Relaxed structures: Zn0.4375Cd0.5625Se/Cd0.6875Mg0.3125S0.125Se0.875 on Zn0.5Cd0.5Se(001)

Each layer is strained to the substrate's lattice, and an alloy is one quasirandom cell.

Bulk Cd0.6875Mg0.3125S0.125Se0.875, strained in its (001) plane (11 Cd, 5 Mg, 2 S and 14 Se atoms), relaxed in r2SCAN+rVV10:
32
Lattice="8.317 0 0 0 8.317 0 0 0 12.4577" pbc="T T T"
Cd 4.154 4.204 0.715
Cd 4.156 8.27 0.701
Cd 0.008 0.018 0.764
Cd 0.014 4.147 0.783
Se 6.222 4.159 2.345
Se 6.219 8.315 2.329
Se 2.103 0.047 2.364
Se 2.104 4.113 2.376
Mg 2.084 2.08 3.927
Cd 6.202 2.071 3.948
Cd 2.096 6.238 3.934
Cd 6.23 6.244 3.935
Se 0.038 2.029 5.473
Se 4.092 2.095 5.525
Se 8.313 6.268 5.53
Se 4.171 6.233 5.573
Mg 4.163 0.016 7.02
Mg 8.313 0.001 7.037
Cd 8.249 4.134 7.076
Mg 4.232 4.153 7.051
Se 6.231 0.051 8.53
Se 2.14 4.171 8.519
Se 2.086 8.301 8.494
S 6.169 4.109 8.566
Mg 6.237 2.138 10.03
Cd 2.09 2.072 10.094
Cd 2.136 6.242 10.138
Cd 6.177 6.197 10.056
Se 4.232 2.084 11.609
Se 8.256 2.092 11.595
S 4.175 6.232 11.645
Se 8.298 6.232 11.639

A superlattice of the two layers (32 Cd, 6 Mg, 2 S, 46 Se and 10 Zn atoms), relaxed in r2SCAN:
96
Lattice="8.317 0 0 0 8.317 0 0 0 36.4876" pbc="T T T"
Zn 0.03 0.037 0.706
Cd 4.119 0.036 0.712
Zn 0.029 4.123 0.725
Cd 4.112 4.122 0.785
Se 6.345 0.014 2.095
Se 6.36 4.147 2.149
Se 1.962 0.099 2.214
Se 1.936 4.052 2.272
Zn 2.002 2.049 3.687
Cd 6.287 2.056 3.744
Cd 2.017 6.258 3.722
Cd 6.304 6.263 3.707
Se 4.018 2.072 5.085
Se 4.164 6.231 5.229
Se 0.122 1.954 5.256
Se 8.313 6.355 5.395
Cd 0.03 4.11 6.748
Zn 0.033 0.039 6.793
Cd 4.1 0.042 6.774
Cd 4.089 4.101 6.768
Se 6.342 0.126 8.181
Se 1.95 0.001 8.317
Se 6.234 4.04 8.287
Se 2.044 4.158 8.421
Zn 2.012 2.054 9.698
Zn 6.31 2.054 9.689
Zn 2.005 6.264 9.701
Cd 6.309 6.271 9.682
Se 4.161 2.036 10.897
Se 4.043 6.264 11.023
Se 0.001 2.072 11.136
Se 0.116 6.243 11.259
Zn 0.034 0.037 12.549
Zn 0.031 4.121 12.543
Cd 4.11 4.106 12.502
Cd 4.11 0.04 12.59
Se 6.332 4.16 13.917
Se 6.352 8.314 13.949
Se 1.971 4.031 14.045
Se 1.953 0.126 14.08
Zn 2.032 2.091 15.542
Cd 6.284 2.09 15.535
Cd 2.033 6.225 15.5
Cd 6.293 6.226 15.539
Se 4.047 2.084 16.939
Se 0.114 2.087 17.052
Se 4.15 6.232 17.058
Se 0.018 6.238 17.175
Cd 4.103 0.036 18.603
Cd 4.115 4.12 18.618
Cd 0.056 0.042 18.709
Cd 0.047 4.123 18.713
Se 6.207 0.026 20.185
Se 6.212 4.126 20.207
Se 2.116 0.061 20.332
Se 2.111 4.098 20.327
Cd 6.22 2.066 21.838
Cd 6.22 6.242 21.758
Mg 2.097 2.086 21.874
Cd 2.109 6.231 21.861
Se 0.038 2.032 23.372
Se 4.119 2.096 23.416
Se 8.285 6.275 23.39
Se 4.205 6.222 23.45
Mg 4.179 0.011 24.868
Mg 4.249 4.147 24.924
Cd 8.254 4.152 24.947
Mg 8.299 8.314 24.901
Se 2.094 8.299 26.316
Se 6.224 0.054 26.378
S 6.171 4.115 26.421
Se 2.156 4.174 26.365
Cd 2.111 2.062 27.922
Mg 6.216 2.14 27.851
Cd 6.159 6.204 27.898
Cd 2.16 6.254 27.967
Se 8.248 2.088 29.375
Se 8.303 6.237 29.427
Se 4.24 2.079 29.454
S 4.177 6.241 29.496
Cd 8.3 0.021 30.994
Cd 0.002 4.144 31
Cd 4.165 4.204 31.014
Cd 4.181 8.274 31.023
Se 2.064 0.054 32.598
Se 2.068 4.109 32.606
Se 6.256 4.184 32.61
Se 6.259 8.294 32.631
Mg 2.031 2.08 34.138
Cd 2.028 6.242 34.14
Cd 6.292 2.09 34.193
Cd 6.324 6.229 34.26
Se 4.088 2.101 35.599
Se 4.137 6.217 35.696
Se 0.071 2.087 35.8
Se 0.061 6.233 35.91
